Relaxed structures from a DFT study of gaseous InBr3(SMe2); name: tribromo(dimethyl sulfide)indium

They can include metastable forms and fragments. An ion may have rearranged or come apart. Learned potentials proposed many of the starting structures.

The neutral form of InBr3(SMe2) (3 Br, 2 C, 6 H, 1 In and 1 S atoms, singlet), relaxed in ωB97X-D3(BJ):
13
pbc="F F F"
In -1.459 0.73 1.247
Br -0.338 2.78 0.458
Br -3.662 0.286 0.269
Br -0.96 0.082 3.557
C -0.185 -0.385 -1.68
S -0.055 -1.026 -0.007
C 1.593 -0.491 0.466
H 0.034 0.691 -1.693
H -1.221 -0.555 -2.005
H 0.505 -0.935 -2.335
H 2.339 -1.046 -0.119
H 1.708 -0.724 1.533
H 1.7 0.592 0.312

The cation of InBr3(SMe2) (3 Br, 2 C, 6 H, 1 In and 1 S atoms, charge +1, doublet), relaxed in ωB97X-D3(BJ):
13
pbc="F F F"
In -2.467 1.046 1.987
Br -1.382 1.523 -0.217
Br -4.317 2.409 2.601
Br -1.307 -0.779 3.043
C 0.493 -0.674 -2.072
S 0.12 -0.912 -0.347
C 1.575 -0.259 0.443
H 0.804 0.362 -2.26
H -0.413 -0.918 -2.644
H 1.303 -1.369 -2.345
H 2.424 -0.914 0.189
H 1.398 -0.281 1.526
H 1.768 0.765 0.097

The anion of InBr3(SMe2) (3 Br, 2 C, 6 H, 1 In and 1 S atoms, charge -1, doublet), relaxed in ωB97X-D3(BJ):
13
pbc="F F F"
In -1.77 0.922 1.356
Br -0.248 2.814 0.277
Br -3.553 -0.169 -0.303
Br -0.715 -0.284 3.491
C -0.137 -0.346 -1.629
S -0.137 -0.895 0.079
C 1.517 -0.403 0.569
H 0.085 0.729 -1.673
H -1.151 -0.521 -2.011
H 0.594 -0.924 -2.214
H 2.268 -0.986 0.014
H 1.597 -0.61 1.645
H 1.65 0.674 0.398

The neutral form of InBr2(SMe2) (2 Br, 2 C, 6 H, 1 In and 1 S atoms, doublet), relaxed in ωB97X-D3(BJ):
12
pbc="F F F"
In -1.922 1.168 0.917
Br -2.37 -1.31 1.036
Br -2.679 2.207 -1.235
C 0.307 -0.078 -1.375
S 0.606 0.907 0.101
C 1.235 -0.354 1.218
H -0.345 -0.918 -1.136
H -0.186 0.574 -2.095
H 1.261 -0.423 -1.773
H 0.509 -1.16 1.321
H 1.4 0.12 2.185
H 2.183 -0.732 0.835

The cation of InBr2(SMe2) (2 Br, 2 C, 6 H, 1 In and 1 S atoms, charge +1, singlet), relaxed in ωB97X-D3(BJ):
12
pbc="F F F"
In -1.985 0.779 0.586
Br -2.413 0.058 2.815
Br -3.106 1.454 -1.402
C 0.606 0.198 -1.546
S 0.486 0.746 0.169
C 1.038 -0.691 1.111
H 0.1 -0.755 -1.692
H 0.146 0.97 -2.163
H 1.664 0.114 -1.792
H 0.507 -1.592 0.804
H 0.848 -0.479 2.163
H 2.109 -0.802 0.947

The anion of InBr2(SMe2) (2 Br, 2 C, 6 H, 1 In and 1 S atoms, charge -1, singlet), relaxed in ωB97X-D3(BJ):
12
pbc="F F F"
In -2.194 1.398 1.202
Br -2.336 -1.336 0.944
Br -2.641 2.045 -1.399
C 0.327 -0.05 -1.361
S 0.744 0.928 0.087
C 1.275 -0.387 1.192
H -0.416 -0.8 -1.088
H -0.122 0.633 -2.081
H 1.223 -0.514 -1.78
H 0.463 -1.104 1.322
H 1.507 0.07 2.156
H 2.169 -0.883 0.807
